Relaxed structures from a DFT study of a Si dangling bond (backed by two Ge and one Si) near the interface of HfO2/SiO2 on Si0.75Ge0.25(001) strained to Si

They can include metastable forms and reference structures, such as a clean host or a free molecule. Learned potentials proposed many of the starting structures, and made any amorphous part.

A reaction's end (Ge22H4Hf33O130Si100), relaxed in r2SCAN:
289
Lattice="10.8885 0 0 0 10.8885 0 1.0626 -0.3853 38.1647" pbc="T T T"
Si 9.084 3.639 0.049
O 8.321 8.131 0.139
O 2.724 2.883 0.175
Si 4.037 3.863 0.241
Si 9.471 9.279 0.201
Si 1.583 1.733 0.318
Si 2.008 7.104 0.282
Si 4.089 9.418 0.273
Si 7.516 1.865 0.449
Si 7.234 6.955 0.412
Ge 2.841 0.073 1.546
Ge 10.632 2.585 1.495
Si 0.243 8.147 1.497
Si 8.487 0.078 1.606
Si 5.668 2.766 1.6
Si 3.164 5.6 1.613
Ge 5.616 8.201 1.613
Ge 8.349 5.292 1.656
H 0.613 3.907 2.039
Si 4.309 1.375 2.934
Si 9.795 6.757 2.914
Si 1.516 9.537 2.961
Ge 7.032 9.625 2.965
Si 6.908 4.111 3.099
Ge 1.755 4.397 3.128
Si 4.376 6.872 3.137
Si 9.716 1.294 3.204
Ge 8.405 8.142 4.324
Si 5.621 0.046 4.376
Ge 2.941 2.695 4.372
Si 8.313 2.742 4.423
Si 2.908 8.232 4.377
Si 0.248 -0.038 4.46
Si 5.658 5.481 4.509
Si 0.185 5.556 4.463
Si 1.56 1.368 5.816
Si 6.968 1.384 5.759
Si 4.251 4.126 5.782
Si 9.727 4.1 5.778
Si 7.042 6.837 5.824
Si 1.566 6.892 5.777
Si 9.731 9.518 5.761
Si 4.287 9.568 5.777
Ge 8.349 0.008 7.129
Ge 5.6 2.732 7.148
Si 2.962 0.057 7.172
Si 11.083 2.743 7.168
Ge 2.895 5.494 7.165
Si 8.409 5.485 7.173
Si 5.655 8.203 7.166
Ge 11.058 8.173 7.185
Si 9.725 1.374 8.528
Ge 6.994 4.132 8.542
Si 4.313 6.829 8.547
Si 4.284 1.387 8.593
Si 1.533 4.116 8.553
Si 9.718 6.81 8.606
Si 7.003 9.546 8.563
Ge 1.565 9.585 8.552
Si 5.683 0.038 9.935
Si 11.03 0.015 9.919
Si 2.938 2.806 9.908
Si 5.627 5.478 9.948
Si 8.353 8.194 9.948
Ge 8.348 2.706 9.952
Si 11.086 5.456 9.957
Ge 2.956 8.183 9.959
Si 1.544 1.408 11.142
Si 9.692 4.119 11.291
Si 1.554 6.814 11.332
Si 6.977 6.839 11.295
Si 4.366 9.57 11.292
Si 6.992 1.35 11.402
Si 4.302 4.123 11.363
Si 9.688 9.552 11.358
Ge 2.949 0.114 12.514
Ge 11.046 2.667 12.556
Si 2.968 5.541 12.711
Ge 8.323 5.48 12.701
Si 11.088 8.187 12.687
Si 8.327 -0.018 12.805
Si 5.651 2.738 12.769
Ge 5.673 8.198 12.756
Ge 1.555 4.079 13.895
Si 1.637 9.601 13.882
Si 4.278 1.335 14.084
Si 9.759 1.323 14.074
Si 9.735 6.853 14.085
Si 6.974 4.106 14.17
Si 4.228 6.916 14.194
Ge 7.026 9.529 14.359
Si 2.631 2.506 15.241
Si 10.909 5.216 15.243
Si 0.535 0.178 15.308
Si 8.701 2.97 15.332
Si 3.248 8.772 15.362
Si 5.044 10.422 15.41
Si 5.829 5.76 15.458
Si 8.245 7.835 15.636
O 1.558 1.379 15.749
O 9.807 4.105 15.806
O 7.053 6.753 15.892
H 0.788 5.827 16.348
O 3.061 3.304 16.587
O 8.165 2.192 16.667
O 11.177 10.244 16.712
H 5.281 -0.033 16.818
O 2.46 8.646 16.828
O 5.107 5.409 16.878
O 8.892 8.072 17.131
Si 1.263 9.361 17.688
Si 2.587 3.377 18.133
O 6.465 3.546 18.051
Si 7.85 2.712 18.169
O 1.061 3.97 18.237
O 10.026 5.904 18.167
Si 5.308 4.651 18.284
Si 9.778 7.493 18.371
O 11.209 8.248 18.387
O 9.219 3.462 18.657
O 2.679 1.898 18.752
O 3.82 4.219 18.801
Si 10.496 4.483 18.817
O 1.954 10.263 18.839
O 7.443 1.494 19.125
O 5.946 5.574 19.453
Si 2.06 0.752 19.692
O 8.994 7.732 19.798
O 0.558 1.271 20.054
O 6.66 10.064 20.143
Si 7.525 0.54 20.415
O 10.724 4.726 20.387
O 9.121 0.25 20.6
O 2.922 0.559 21.038
Si 6.386 5.181 20.967
Si 10.382 1.024 21.22
O 7.829 4.52 21.233
Si 9.191 7.983 21.393
Hf 5.995 8.792 21.476
O 5.281 4.148 21.593
O 6.385 6.653 21.672
O 10.365 8.943 21.746
O 7.067 1.205 21.806
O 3.247 5.744 21.822
Hf 9.712 4.454 21.996
O 4.144 8.217 22.039
O 10.025 2.408 22.064
O 9.316 6.571 22.242
O 7.853 8.567 22.221
O 2.851 3.127 22.325
O 1.546 7.684 22.31
Si 3.886 4.353 22.351
O 11.035 0.269 22.499
Si 3.009 7.172 22.53
O 5.385 10.268 22.737
Hf 3.146 1.02 22.951
O 11.29 4.803 23.307
Hf 0.689 9.22 23.287
O 2.58 9.941 23.449
Hf 7.578 6.627 23.499
Hf 6.575 0.837 23.697
O 4.9 1.946 23.745
O 1.587 1.8 23.892
O 3.836 4.588 24.008
O 6.467 4.997 23.976
Hf 10.431 1.525 24.123
O 8.857 4.851 24.11
O 8.405 1.968 24.165
O 3.343 7.194 24.205
O 5.876 7.604 24.202
Hf 1.843 3.814 24.334
Hf 4.434 9.181 24.288
O 11.46 7.812 24.82
Hf 10.427 6.017 24.897
O 10.632 10.585 24.893
O 8.73 7.439 24.951
Hf 5.036 5.908 25.143
O 6.217 10.134 25.051
O 3.712 0.321 25.214
Hf 7.499 3.593 25.172
O 10.996 3.06 25.418
O 1.378 5.465 25.628
O 6.578 1.656 25.706
Hf 4.539 2.183 25.883
O 2.714 2.995 26.057
O 5.584 3.996 26.084
Hf 2.153 7.301 26.171
O 3.712 8.757 26.189
O 6.7 6.252 26.479
O 3.757 6.008 26.667
O 8.599 9.753 26.684
O 9.788 5.977 26.771
Hf 6.813 -0.263 26.918
Hf 8.296 7.569 26.946
Hf 10.518 10.404 26.949
O 1.452 0.759 27.004
O 1.275 9.101 27.027
O 7.994 3.739 27.063
Hf 3.015 10.457 27.063
O 9.921 1.437 27.188
Hf 0.936 2.698 27.318
O 4.689 0.868 27.509
O 6.492 8.793 27.71
Hf 6.508 4.896 28.049
O 1.943 6.886 28.231
O 9.968 7.925 28.183
O 7.264 1.116 28.347
O 10.386 3.896 28.362
Hf 8.874 2.476 28.538
O 2.239 3.77 28.477
O 4.905 3.646 28.604
Hf 3.374 5.452 28.653
O 8.018 6.153 28.707
Hf 9.95 5.833 28.915
O 5.222 6.365 29.004
O 2.763 9.705 29.023
O 10.615 10.316 29.03
Hf 0.827 8.492 29.138
Hf 5.598 1.865 29.363
O 0.918 1.848 29.5
Hf 5.765 8.304 29.542
O 7.299 3.453 29.562
O 5.412 10.462 29.81
O 3.729 1.49 30.048
O 11.064 6.914 30.273
O 9.276 1.858 30.429
Hf 2.35 2.947 30.36
O 2.902 5.09 30.539
O 7.381 8.176 30.518
Hf 10.893 0.469 30.743
Hf 3.61 10.343 30.669
O 9.535 4.641 30.905
O 4.396 8.445 31.034
O 0.905 9.339 31.045
O 5.844 2.495 31.392
Hf 7.929 3.224 31.558
O 1.947 0.837 31.743
O 1.05 3.665 31.813
Si 10.569 4.473 32.13
Si 7.703 8.377 32.089
O 3.493 3.359 32.23
O 7.068 4.906 32.237
Hf 11.154 7.843 32.3
O 9.872 0.068 32.432
O 2.384 7.191 32.411
O 9.161 7.813 32.363
O 7.454 9.925 32.454
Hf 2.504 5.162 32.618
Si 4.827 2.584 32.668
O 7.79 1.673 32.77
O 11.23 5.789 32.784
O 3.211 9.818 32.84
O 6.485 7.568 32.9
O 4.26 1.097 33.033
Si 8.396 0.218 33.073
Si 2.747 0.456 33.132
O 4.711 5.92 33.092
Hf 4.047 7.93 33.105
O 9.753 3.555 33.227
Si 6.361 5.917 33.244
O 5.431 3.303 34.004
O 11.189 8.699 34.089
O 1.914 0.757 34.441
O 2.432 5.175 34.582
O 8.238 0.028 34.695
O 7.158 5.833 34.665
Si 9.958 3.404 34.908
O 3.406 7.593 34.964
O 11.493 2.844 35.212
O 8.725 2.481 35.364
O 9.613 4.902 35.395
O 9.247 7.455 35.4
O 3.469 2.525 35.477
Si 5.095 2.765 35.523
Si 10.747 8.119 35.521
O 6.154 1.519 35.648
Si 1.942 1.927 35.572
Si 8.472 6.046 35.612
Si 2.432 6.432 35.596
Si 7.772 1.204 35.703
O 11.815 6.961 35.889
O 5.423 3.737 36.795
O 10.805 9.2 36.768
O 1.914 1.176 37.01
O 2.863 5.877 37.069
O 7.86 5.979 37.117
O 8.077 0.75 37.212
H 5.806 9.615 37.238
O 4.018 7.958 37.955

A reaction's end (Ge22H4Hf33O130Si100), relaxed in r2SCAN:
289
Lattice="10.8885 0 0 0 10.8885 0 1.0626 -0.3853 38.1647" pbc="T T T"
Si 9.197 3.509 0.032
O 2.829 2.776 0.086
Si 4.059 3.845 0.221
O 8.431 7.988 0.227
Si 9.483 9.241 0.224
Si 1.565 1.777 0.333
Si 2.058 7.068 0.283
Si 4.096 9.421 0.281
Si 7.557 1.804 0.441
Si 7.174 6.975 0.384
Ge 8.05 5.036 1.419
Ge 2.832 0.087 1.534
Si 0.339 8.213 1.485
Si 8.512 0.038 1.617
Si 5.691 2.722 1.579
Si 3.089 5.5 1.633
Ge 5.605 8.206 1.641
Ge 10.843 2.819 1.672
H 9.33 5.909 2.149
Si 4.291 1.385 2.94
Ge 1.519 4.205 2.939
Si 1.572 9.563 2.998
Ge 7.024 9.638 2.971
Si 9.783 1.3 3.127
Si 4.346 6.811 3.102
Si 9.997 6.986 3.087
Si 6.882 4.029 3.163
Ge 2.908 2.751 4.334
Si 5.616 0.058 4.379
Si 8.369 2.692 4.415
Si 2.941 8.206 4.38
Ge 8.375 8.184 4.368
Si 0.26 -0.022 4.463
Si 0.26 5.505 4.467
Si 5.651 5.474 4.507
Si 1.59 1.379 5.803
Si 6.99 1.373 5.759
Si 4.249 4.109 5.773
Si 9.736 4.101 5.772
Si 7.044 6.815 5.832
Si 1.607 6.866 5.783
Si 9.757 9.533 5.778
Si 4.303 9.558 5.778
Ge 8.365 0.007 7.145
Ge 5.612 2.724 7.135
Si 2.97 0.051 7.165
Si 0.214 2.742 7.159
Ge 2.927 5.481 7.181
Si 8.418 5.468 7.177
Si 5.67 8.198 7.171
Ge 11.079 8.152 7.174
Si 9.743 1.379 8.531
Ge 6.997 4.121 8.541
Ge 1.576 9.576 8.545
Si 4.298 1.377 8.586
Si 1.547 4.109 8.555
Si 4.331 6.826 8.558
Si 9.731 6.801 8.601
Si 7.019 9.538 8.569
Si 5.694 0.032 9.935
Si 11.042 0.008 9.915
Si 2.953 2.796 9.905
Si 8.368 8.185 9.949
Ge 8.358 2.703 9.953
Si 11.099 5.45 9.956
Si 5.642 5.472 9.955
Ge 2.966 8.18 9.96
Si 1.559 1.399 11.14
Si 9.703 4.115 11.291
Si 1.565 6.809 11.332
Si 6.994 6.831 11.299
Si 4.377 9.566 11.293
Si 7.003 1.344 11.402
Si 4.313 4.116 11.363
Si 9.701 9.547 11.358
Ge 2.962 0.108 12.516
Ge 11.058 2.66 12.552
Si 2.978 5.534 12.71
Ge 8.338 5.474 12.706
Si 11.099 8.18 12.688
Si 8.338 -0.025 12.804
Si 5.662 2.731 12.769
Ge 5.684 8.192 12.755
Ge 1.564 4.072 13.893
Si 1.648 9.595 13.882
Si 4.289 1.331 14.087
Si 9.769 1.318 14.072
Si 9.747 6.849 14.089
Si 6.984 4.1 14.171
Si 4.237 6.911 14.193
Ge 7.035 9.523 14.358
Si 2.639 2.5 15.241
Si 10.92 5.209 15.244
Si 0.544 0.172 15.307
Si 8.711 2.964 15.332
Si 3.257 8.768 15.363
Si 5.054 10.416 15.411
Si 5.837 5.755 15.457
Si 8.253 7.831 15.635
O 1.567 1.371 15.748
O 9.818 4.097 15.807
O 7.062 6.747 15.893
H 0.802 5.816 16.351
O 3.062 3.3 16.587
O 8.175 2.186 16.667
O 11.184 10.238 16.71
H 5.294 -0.04 16.818
O 2.469 8.642 16.83
O 5.111 5.407 16.876
O 8.897 8.07 17.131
Si 1.27 9.356 17.687
O 6.47 3.543 18.044
Si 2.589 3.373 18.133
Si 7.854 2.708 18.166
O 1.064 3.967 18.241
O 10.029 5.9 18.165
Si 5.311 4.646 18.281
Si 9.783 7.489 18.371
O 11.215 8.242 18.387
O 9.221 3.459 18.658
O 2.679 1.894 18.753
O 3.824 4.214 18.8
Si 10.498 4.481 18.817
O 1.956 10.259 18.84
O 7.442 1.492 19.124
O 5.948 5.568 19.451
Si 2.059 0.748 19.692
O 8.998 7.73 19.797
O 11.445 1.266 20.052
O 6.657 10.063 20.143
Si 7.522 0.539 20.415
O 10.722 4.726 20.387
O 9.118 0.249 20.602
O 2.92 0.558 21.04
Si 6.382 5.179 20.968
Si 10.381 1.023 21.22
O 7.825 4.519 21.237
Si 9.189 7.982 21.393
Hf 5.991 8.791 21.475
O 5.276 4.148 21.594
O 6.379 6.652 21.671
O 10.36 8.944 21.748
O 7.063 1.205 21.804
O 3.243 5.744 21.823
Hf 9.709 4.454 21.996
O 4.14 8.217 22.039
O 10.023 2.408 22.062
O 9.313 6.571 22.243
O 7.849 8.564 22.219
O 2.845 3.128 22.325
O 1.541 7.684 22.311
Si 3.881 4.352 22.352
O 11.035 0.269 22.5
Si 3.005 7.172 22.53
O 5.382 10.267 22.736
Hf 3.14 1.021 22.952
O 11.285 4.804 23.308
Hf 0.685 9.221 23.288
O 2.576 9.941 23.45
Hf 7.573 6.627 23.498
Hf 6.569 0.839 23.695
O 4.894 1.947 23.743
O 1.581 1.801 23.895
O 3.831 4.588 24.009
O 6.462 4.998 23.977
Hf 10.426 1.526 24.123
O 8.852 4.852 24.111
O 8.399 1.969 24.164
O 3.338 7.195 24.205
O 5.871 7.605 24.201
Hf 1.837 3.816 24.336
Hf 4.429 9.182 24.288
O 11.454 7.813 24.82
Hf 10.421 6.018 24.899
O 10.625 10.586 24.894
O 8.723 7.439 24.951
O 6.211 10.136 25.049
Hf 5.03 5.911 25.144
O 3.706 0.325 25.213
Hf 7.493 3.594 25.172
O 10.989 3.062 25.419
O 1.372 5.466 25.629
O 6.572 1.659 25.705
Hf 4.532 2.186 25.882
O 2.707 2.997 26.059
O 5.578 3.998 26.086
Hf 2.147 7.303 26.172
O 3.705 8.76 26.189
O 6.691 6.256 26.482
O 3.75 6.01 26.667
O 8.592 9.753 26.684
O 9.781 5.979 26.772
Hf 6.808 -0.26 26.916
Hf 8.289 7.57 26.947
Hf 10.51 10.405 26.95
O 1.443 0.761 27.005
O 1.268 9.104 27.027
O 7.986 3.742 27.063
Hf 3.008 10.46 27.062
O 9.911 1.438 27.187
Hf 0.927 2.7 27.319
O 4.68 0.873 27.508
O 6.479 8.8 27.71
Hf 6.5 4.899 28.051
O 1.935 6.888 28.231
O 9.962 7.927 28.184
O 7.254 1.117 28.348
O 10.377 3.898 28.364
Hf 8.865 2.478 28.536
O 2.229 3.772 28.479
O 4.894 3.653 28.606
Hf 3.368 5.452 28.653
O 8.013 6.154 28.708
Hf 9.944 5.836 28.918
O 5.213 6.371 29.005
O 2.756 9.709 29.022
O 10.607 10.318 29.031
Hf 0.822 8.495 29.138
Hf 5.586 1.865 29.363
O 0.907 1.852 29.502
Hf 5.748 8.313 29.54
O 7.289 3.453 29.559
O 5.397 10.472 29.814
O 3.713 1.497 30.048
O 11.056 6.921 30.276
O 9.265 1.863 30.429
Hf 2.335 2.953 30.364
O 2.886 5.096 30.537
O 7.37 8.185 30.508
Hf 10.883 0.473 30.743
Hf 3.594 10.353 30.673
O 9.526 4.647 30.909
O 4.383 8.455 31.035
O 0.903 9.346 31.045
O 5.835 2.49 31.39
Hf 7.918 3.228 31.553
O 1.93 0.847 31.753
O 1.036 3.673 31.821
Si 10.556 4.485 32.138
Si 7.69 8.388 32.079
O 3.485 3.366 32.227
O 7.041 4.915 32.2
Hf 11.144 7.854 32.3
O 9.86 0.067 32.429
O 2.37 7.199 32.411
O 9.15 7.828 32.357
O 7.437 9.936 32.443
Hf 2.494 5.17 32.616
Si 4.817 2.586 32.666
O 7.787 1.683 32.772
O 11.216 5.802 32.789
O 3.194 9.825 32.845
O 6.471 7.576 32.887
O 4.247 1.101 33.032
Si 8.384 0.222 33.067
Si 2.732 0.463 33.141
O 4.694 5.928 33.078
Hf 4.033 7.939 33.104
O 9.731 3.581 33.239
Si 6.343 5.922 33.215
O 5.427 3.304 33.998
O 11.183 8.71 34.094
O 1.912 0.762 34.46
O 2.428 5.18 34.579
O 7.155 5.825 34.626
O 8.224 0.024 34.687
Si 9.947 3.411 34.918
O 3.399 7.599 34.965
O 11.49 2.864 35.192
O 8.727 2.47 35.375
O 9.581 4.897 35.437
O 9.239 7.455 35.375
O 3.464 2.539 35.474
Si 5.093 2.773 35.522
Si 10.737 8.114 35.517
Si 1.935 1.947 35.58
Si 8.448 6.058 35.588
Si 2.427 6.435 35.593
Si 7.766 1.196 35.703
O 6.15 1.523 35.65
O 11.807 6.959 35.883
O 5.447 3.761 36.778
O 10.764 9.168 36.787
O 1.872 1.227 37.032
O 2.855 5.875 37.063
O 7.786 6.069 37.074
O 8.074 0.722 37.206
H 5.823 9.619 37.252
O 4.077 7.913 37.954

A reaction's end (Ge22H4Hf33O130Si100), relaxed in r2SCAN:
289
Lattice="10.8885 0 0 0 10.8885 0 1.0626 -0.3853 38.1647" pbc="T T T"
O 2.854 2.766 0.084
Si 9.212 3.616 0.118
Si 4.067 3.854 0.226
O 8.398 8.011 0.215
Si 9.491 9.246 0.231
Si 1.567 1.796 0.341
Si 2.021 7.064 0.285
Si 7.035 7.176 0.305
Si 3.998 9.48 0.272
Si 7.575 1.858 0.464
H 7.26 5.985 1.246
Si 0.274 8.13 1.506
Ge 2.768 0.102 1.568
Si 8.529 0.065 1.613
Si 5.707 2.753 1.596
Si 3.087 5.507 1.627
Ge 10.878 2.839 1.7
Ge 5.523 8.333 1.651
Ge 8.58 5.031 1.873
Si 4.304 1.378 2.934
Ge 1.555 4.207 2.972
Si 9.832 6.78 2.958
Si 1.528 9.512 2.991
Ge 7.054 9.654 2.983
Si 9.8 1.303 3.141
Si 4.358 6.811 3.087
Si 6.912 4.013 3.189
Ge 2.93 2.734 4.344
Ge 8.398 8.138 4.337
Si 5.618 0.047 4.384
Si 0.225 5.495 4.441
Si 2.932 8.188 4.373
Si 8.368 2.656 4.454
Si 5.668 5.475 4.503
Si 0.261 10.842 4.465
Si 6.982 1.344 5.784
Si 1.596 1.361 5.8
Si 4.258 4.109 5.769
Si 9.745 4.08 5.779
Si 1.58 6.848 5.763
Si 7.049 6.82 5.829
Si 4.298 9.541 5.772
Si 9.744 9.509 5.762
Ge 5.614 2.723 7.14
Si 2.973 0.038 7.164
Ge 8.361 -0.026 7.15
Si 0.218 2.721 7.163
Ge 2.913 5.471 7.166
Si 8.421 5.46 7.17
Ge 11.075 8.145 7.167
Si 5.665 8.186 7.171
Si 9.742 1.357 8.527
Ge 7.005 4.114 8.542
Si 4.323 6.811 8.549
Ge 1.576 9.563 8.541
Si 4.3 1.367 8.584
Si 1.549 4.093 8.553
Si 9.733 6.79 8.598
Si 7.014 9.517 8.577
Si 5.695 0.021 9.935
Si 11.043 -0.007 9.915
Ge 8.362 2.688 9.949
Si 2.954 2.783 9.906
Si 5.639 5.46 9.949
Si 11.1 5.437 9.952
Ge 2.966 8.167 9.956
Si 8.369 8.167 9.952
Si 1.558 1.387 11.139
Si 9.704 4.102 11.288
Si 1.566 6.796 11.329
Si 6.991 6.817 11.298
Si 4.375 9.554 11.29
Si 7.005 1.333 11.401
Si 4.315 4.104 11.362
Si 9.702 9.533 11.357
Ge 2.961 0.096 12.516
Ge 11.059 2.649 12.551
Si 2.98 5.523 12.708
Ge 8.337 5.46 12.703
Si 11.1 8.168 12.687
Si 8.34 -0.036 12.803
Si 5.664 2.72 12.768
Ge 5.684 8.181 12.753
Ge 1.566 4.062 13.891
Si 1.648 9.584 13.883
Si 4.29 1.32 14.085
Si 9.77 1.307 14.072
Si 9.747 6.836 14.085
Si 6.986 4.089 14.172
Si 4.239 6.901 14.191
Ge 7.037 9.512 14.356
Si 2.642 2.491 15.239
Si 10.921 5.199 15.242
Si 0.546 0.163 15.307
Si 8.713 2.954 15.331
Si 3.259 8.758 15.363
Si 5.056 10.406 15.41
Si 5.839 5.746 15.456
Si 8.255 7.821 15.633
O 1.57 1.362 15.749
O 9.82 4.087 15.808
O 7.065 6.737 15.894
H 0.801 5.808 16.348
O 3.066 3.292 16.585
O 8.178 2.178 16.669
O 11.186 10.232 16.713
H 5.296 -0.05 16.817
O 2.473 8.636 16.833
O 5.112 5.401 16.875
O 8.9 8.063 17.129
Si 1.273 9.35 17.688
O 6.476 3.542 18.046
Si 2.594 3.367 18.13
Si 7.859 2.705 18.166
O 1.069 3.962 18.241
O 10.032 5.895 18.166
Si 5.314 4.642 18.28
Si 9.786 7.484 18.369
O 11.218 8.236 18.388
O 9.227 3.453 18.66
O 2.683 1.888 18.752
O 3.828 4.207 18.8
Si 10.503 4.475 18.816
O 1.958 10.253 18.844
O 7.444 1.491 19.126
O 5.949 5.566 19.451
Si 2.062 0.744 19.691
O 9.001 7.727 19.797
O 0.56 1.266 20.053
O 6.661 10.063 20.144
Si 7.526 0.538 20.416
O 10.727 4.722 20.387
O 9.121 0.248 20.603
O 2.922 0.557 21.041
Si 6.385 5.179 20.966
Si 10.384 1.023 21.22
O 7.828 4.521 21.238
Si 9.193 7.982 21.391
Hf 5.994 8.791 21.475
O 5.28 4.147 21.595
O 6.38 6.652 21.671
O 10.363 8.945 21.748
O 7.067 1.205 21.805
O 3.247 5.746 21.824
Hf 9.713 4.454 21.994
O 4.143 8.219 22.041
O 10.026 2.407 22.063
O 9.318 6.571 22.243
O 7.853 8.563 22.218
O 2.848 3.13 22.326
O 1.544 7.685 22.312
Si 3.885 4.354 22.352
O 11.038 0.27 22.5
Si 3.008 7.173 22.531
O 5.386 10.268 22.737
Hf 3.142 1.022 22.951
O 11.288 4.805 23.308
Hf 0.688 9.223 23.288
Hf 7.577 6.627 23.496
O 2.579 9.942 23.452
Hf 6.573 0.841 23.695
O 4.898 1.949 23.743
O 1.584 1.803 23.895
O 3.835 4.589 24.01
O 6.465 4.999 23.979
Hf 10.429 1.528 24.122
O 8.855 4.854 24.112
O 8.403 1.971 24.166
O 3.342 7.196 24.206
O 5.875 7.606 24.2
Hf 1.841 3.818 24.335
Hf 4.433 9.183 24.287
O 11.456 7.816 24.822
Hf 10.424 6.021 24.897
O 8.725 7.442 24.95
O 10.629 10.589 24.895
Hf 5.034 5.913 25.144
O 6.214 10.138 25.051
O 3.709 0.327 25.215
Hf 7.497 3.596 25.172
O 10.993 3.064 25.419
O 1.375 5.469 25.629
O 6.575 1.661 25.705
Hf 4.536 2.189 25.88
O 2.711 3 26.059
O 5.581 4.001 26.089
Hf 2.15 7.306 26.171
O 3.709 8.762 26.189
O 6.694 6.261 26.483
O 3.754 6.013 26.667
O 8.596 9.757 26.683
O 9.784 5.983 26.771
Hf 6.812 -0.256 26.916
Hf 8.293 7.574 26.945
O 1.448 0.765 27.007
O 1.273 9.108 27.028
Hf 10.514 10.408 26.95
O 7.99 3.746 27.064
Hf 3.012 10.464 27.062
O 9.916 1.441 27.189
Hf 0.932 2.704 27.318
O 4.684 0.878 27.509
O 6.483 8.806 27.713
Hf 6.504 4.904 28.052
O 1.938 6.892 28.231
O 9.967 7.933 28.181
O 7.259 1.121 28.349
O 10.382 3.902 28.363
Hf 8.869 2.483 28.535
O 2.234 3.778 28.478
O 4.898 3.659 28.612
Hf 3.374 5.458 28.651
O 8.017 6.16 28.71
Hf 9.949 5.842 28.914
O 5.218 6.378 29.007
O 2.761 9.713 29.024
O 10.612 10.323 29.033
Hf 0.827 8.501 29.137
Hf 5.591 1.869 29.363
O 0.913 1.857 29.504
Hf 5.756 8.32 29.544
O 7.293 3.457 29.56
O 5.401 10.477 29.817
O 3.719 1.5 30.05
O 11.059 6.929 30.276
O 9.269 1.868 30.43
Hf 2.344 2.959 30.36
O 2.892 5.103 30.536
O 7.378 8.203 30.515
Hf 10.889 0.478 30.744
Hf 3.596 10.357 30.676
O 9.531 4.652 30.903
O 4.389 8.462 31.04
O 0.91 9.352 31.046
O 5.843 2.49 31.393
Hf 7.924 3.23 31.552
O 1.936 0.851 31.756
O 1.045 3.68 31.816
Si 10.565 4.492 32.127
Si 7.699 8.397 32.086
O 3.495 3.372 32.224
O 7.05 4.919 32.2
Hf 11.151 7.861 32.3
O 9.869 0.076 32.434
O 2.377 7.206 32.413
O 9.156 7.831 32.362
O 7.448 9.942 32.466
Hf 2.503 5.175 32.612
Si 4.825 2.591 32.669
O 7.798 1.692 32.781
O 11.223 5.808 32.784
O 6.479 7.581 32.889
O 3.197 9.831 32.853
O 4.252 1.107 33.037
Si 8.397 0.233 33.081
Si 2.737 0.471 33.145
O 4.702 5.933 33.077
Hf 4.038 7.946 33.107
O 9.746 3.584 33.23
Si 6.351 5.927 33.213
O 5.435 3.309 34.002
O 11.186 8.716 34.095
O 1.914 0.779 34.462
O 2.432 5.179 34.574
O 7.167 5.83 34.624
O 8.247 0.045 34.703
Si 9.963 3.424 34.902
O 3.406 7.596 34.967
O 11.495 2.878 35.214
O 8.749 2.495 35.387
O 9.604 4.91 35.424
O 9.241 7.466 35.388
O 3.476 2.544 35.48
Si 5.105 2.782 35.529
Si 10.747 8.119 35.52
Si 1.944 1.958 35.588
Si 8.464 6.059 35.578
Si 2.432 6.431 35.592
Si 7.787 1.221 35.716
O 6.171 1.539 35.659
O 11.812 6.958 35.876
O 5.455 3.773 36.781
O 10.775 9.168 36.792
O 1.874 1.242 37.04
O 2.857 5.865 37.059
O 7.803 6.047 37.072
O 8.113 0.77 37.221
H 5.732 9.66 37.237
O 4.022 7.928 37.959
